Relaxed structures: P-3m1 MgI2(0001) on Immm Rb2PtS2(001)

7 cells of MgI2(0001) on 4 of Rb2PtS2(001), with [1-100] along [100]; the film is strained by +1.2% and −0.1% in the plane and −0.1% along its normal. The learned potential PET-MAD placed the film on the substrate, for up to three pairs of terminations. DFT then relaxed up to 6 Å on each side of the interface, with the rest of the substrate held and the rest of the film rigid, and the same atoms of each slab alone.

The interface (42 I, 21 Mg, 20 Pt, 40 Rb and 40 S atoms), relaxed in r2SCAN+rVV10:
163
Lattice="-7.283 0 0 -3.6415 -14.5245 0 0 0 56" pbc="T T F"
Rb -9.104 -10.89 6.536
Rb -5.463 -10.89 6.536
Rb -5.463 -3.628 6.536
Rb -1.821 -3.628 6.536
S -7.288 -13.002 8.197
S -3.646 -13.002 8.197
S -7.291 -8.784 8.197
S -3.649 -8.784 8.197
Pt -5.469 -7.261 8.199
Pt -1.827 -7.261 8.199
S -7.288 -5.74 8.197
S -3.646 -5.74 8.197
S -7.291 -1.521 8.197
S -3.649 -1.521 8.197
Pt -5.469 0.001 8.199
Pt -1.827 0.001 8.199
Rb -9.111 -10.894 10.154
Rb -5.469 -10.894 10.154
Rb -5.469 -3.631 10.154
Rb -1.828 -3.631 10.154
Rb -7.282 -7.263 11.233
Rb -3.64 -7.263 11.233
Rb -7.282 -0.001 11.233
Rb -3.64 -0.001 11.233
S -9.104 -12.42 13.133
S -5.462 -12.42 13.133
Pt -7.283 -10.893 13.133
Pt -3.642 -10.893 13.133
S -9.104 -9.367 13.133
S -5.462 -9.367 13.133
S -5.462 -5.158 13.133
S -1.821 -5.158 13.133
Pt -7.283 -3.631 13.133
Pt -3.642 -3.631 13.133
S -5.462 -2.104 13.133
S -1.821 -2.104 13.133
Rb -7.283 -7.262 15.01
Rb -3.642 -7.262 15.01
Rb -3.642 0 15.01
Rb 0 0 15.01
Rb -9.104 -10.893 16.151
Rb -5.462 -10.893 16.151
Rb -5.462 -3.631 16.151
Rb -1.821 -3.631 16.151
S -7.283 -12.998 18.028
S -3.642 -12.998 18.028
S -7.283 -8.789 18.028
S -3.642 -8.789 18.028
Pt -5.462 -7.262 18.028
Pt -1.821 -7.262 18.028
S -7.283 -5.736 18.028
S -3.642 -5.736 18.028
S -7.283 -1.527 18.028
S -3.642 -1.527 18.028
Pt -5.462 0 18.028
Pt -1.821 0 18.028
Rb -9.104 -10.893 19.906
Rb -5.462 -10.893 19.906
Rb -5.462 -3.631 19.906
Rb -1.821 -3.631 19.906
Rb -7.283 -7.262 21.047
Rb -3.642 -7.262 21.047
Rb -3.642 0 21.047
Rb 0 0 21.047
S -9.104 -12.42 22.924
S -5.462 -12.42 22.924
Pt -7.283 -10.893 22.924
Pt -3.642 -10.893 22.924
S -9.104 -9.367 22.924
S -5.462 -9.367 22.924
S -5.462 -5.158 22.924
S -1.821 -5.158 22.924
Pt -7.283 -3.631 22.924
Pt -3.642 -3.631 22.924
S -5.462 -2.104 22.924
S -1.821 -2.104 22.924
Rb -7.282 -7.263 24.842
Rb -3.641 -0.003 24.841
Rb -3.641 -7.267 24.852
Rb 0 0 24.856
Rb -9.106 -10.895 25.91
Rb -5.457 -10.895 25.91
Rb -5.461 -3.631 25.909
Rb -1.819 -3.633 25.909
S -7.281 -13.013 27.842
S -7.282 -8.783 27.849
S -3.64 -13.011 27.889
S -3.64 -8.784 27.888
Pt -9.102 -7.268 27.879
Pt -5.461 -7.267 27.88
S -7.282 -5.751 27.856
S -3.64 -5.751 27.865
S -7.281 -1.52 27.883
S -3.641 -1.519 27.854
Pt -5.461 -0.003 27.882
Pt -1.819 -0.004 27.882
Rb -9.075 -10.899 29.481
Rb -5.491 -10.9 29.482
Rb -5.455 -3.644 29.476
Rb -1.827 -3.636 29.475
I -7.296 -12.82 32.498
I -7.299 -8.68 32.483
I -3.663 -6.592 32.465
I -7.304 -0.377 32.462
I -3.648 -10.743 32.616
I -7.291 -4.538 32.579
I -3.651 -2.436 32.554
Mg -4.873 -12.876 34.195
Mg -8.443 -10.743 34.228
Mg -4.891 -8.62 34.188
Mg -8.563 -6.634 34.172
Mg -4.818 -4.555 34.221
Mg -1.191 -2.407 34.215
Mg -4.927 -0.352 34.166
I -2.461 -0.372 35.849
I -9.72 -12.826 35.855
I -6.06 -10.749 35.859
I -2.445 -8.672 35.855
I -6.1 -6.599 35.851
I -2.421 -4.523 35.858
I -6.066 -2.447 35.856
I -7.313 -12.824 39.393
I -3.671 -10.749 39.393
I -7.313 -8.674 39.393
I -3.671 -6.599 39.393
I -7.313 -4.524 39.393
I -3.671 -2.449 39.393
I -7.313 -0.374 39.393
Mg -4.884 -12.823 41.054
Mg -8.526 -10.748 41.054
Mg -4.884 -8.673 41.054
Mg -8.526 -6.598 41.054
Mg -4.884 -4.523 41.054
Mg -1.243 -2.448 41.054
Mg -4.884 -0.373 41.054
I -9.74 -12.823 42.712
I -6.098 -10.748 42.712
I -2.457 -8.673 42.712
I -6.098 -6.598 42.712
I -2.457 -4.523 42.712
I -6.098 -2.448 42.712
I -2.457 -0.373 42.712
I -7.326 -12.829 46.231
I -3.685 -10.754 46.231
I -7.326 -8.679 46.231
I -3.685 -6.604 46.231
I -7.326 -4.529 46.231
I -3.685 -2.455 46.231
I -7.326 -0.38 46.231
Mg -4.899 -12.829 47.885
Mg -8.54 -10.755 47.885
Mg -4.899 -8.68 47.885
Mg -8.54 -6.605 47.885
Mg -4.899 -4.53 47.885
Mg -1.257 -2.455 47.885
Mg -4.899 -0.38 47.885
I -9.753 -12.828 49.53
I -6.112 -10.753 49.53
I -2.47 -8.678 49.53
I -6.111 -6.603 49.53
I -2.47 -4.528 49.53
I -6.111 -2.453 49.53
I -2.47 -0.378 49.53

The strained slab of P-3m1 MgI2(0001) alone (42 I and 21 Mg atoms), relaxed in r2SCAN+rVV10:
63
Lattice="-7.283 0 0 -3.6415 -14.5245 0 0 0 30.24" pbc="T T F"
I -7.307 -12.824 6.642
I -3.667 -10.75 6.641
I -7.306 -8.675 6.644
I -3.663 -6.599 6.644
I -7.305 -4.523 6.644
I -3.663 -2.448 6.643
I -7.306 -0.373 6.643
Mg -4.879 -12.821 8.292
Mg -8.521 -10.747 8.293
Mg -4.877 -8.671 8.293
Mg -8.518 -6.596 8.294
Mg -4.876 -4.521 8.293
Mg -1.235 -2.445 8.294
Mg -4.878 -0.371 8.293
I -9.735 -12.823 9.947
I -6.094 -10.748 9.946
I -2.451 -8.673 9.947
I -6.09 -6.597 9.947
I -2.449 -4.522 9.947
I -6.091 -2.449 9.947
I -2.452 -0.373 9.946
I -7.318 -12.822 13.462
I -3.677 -10.747 13.462
I -7.318 -8.672 13.462
I -3.677 -6.597 13.462
I -7.318 -4.522 13.462
I -3.677 -2.447 13.462
I -7.318 -0.372 13.462
Mg -4.89 -12.821 15.122
Mg -8.531 -10.746 15.122
Mg -4.89 -8.671 15.122
Mg -8.531 -6.596 15.122
Mg -4.89 -4.521 15.122
Mg -1.248 -2.446 15.122
Mg -4.89 -0.371 15.122
I -9.745 -12.82 16.78
I -6.104 -10.745 16.78
I -2.462 -8.67 16.78
I -6.104 -6.595 16.78
I -2.462 -4.521 16.78
I -6.104 -2.446 16.78
I -2.462 -0.371 16.78
I -7.332 -12.827 20.299
I -3.69 -10.752 20.299
I -7.332 -8.677 20.299
I -3.69 -6.602 20.299
I -7.332 -4.527 20.299
I -3.69 -2.452 20.299
I -7.332 -0.377 20.299
Mg -4.904 -12.827 21.953
Mg -8.546 -10.752 21.953
Mg -4.904 -8.677 21.953
Mg -8.546 -6.602 21.953
Mg -4.904 -4.527 21.953
Mg -1.263 -2.452 21.953
Mg -4.904 -0.377 21.953
I -9.758 -12.825 23.599
I -6.117 -10.75 23.599
I -2.475 -8.675 23.599
I -6.117 -6.6 23.599
I -2.475 -4.525 23.599
I -6.117 -2.45 23.599
I -2.475 -0.376 23.599
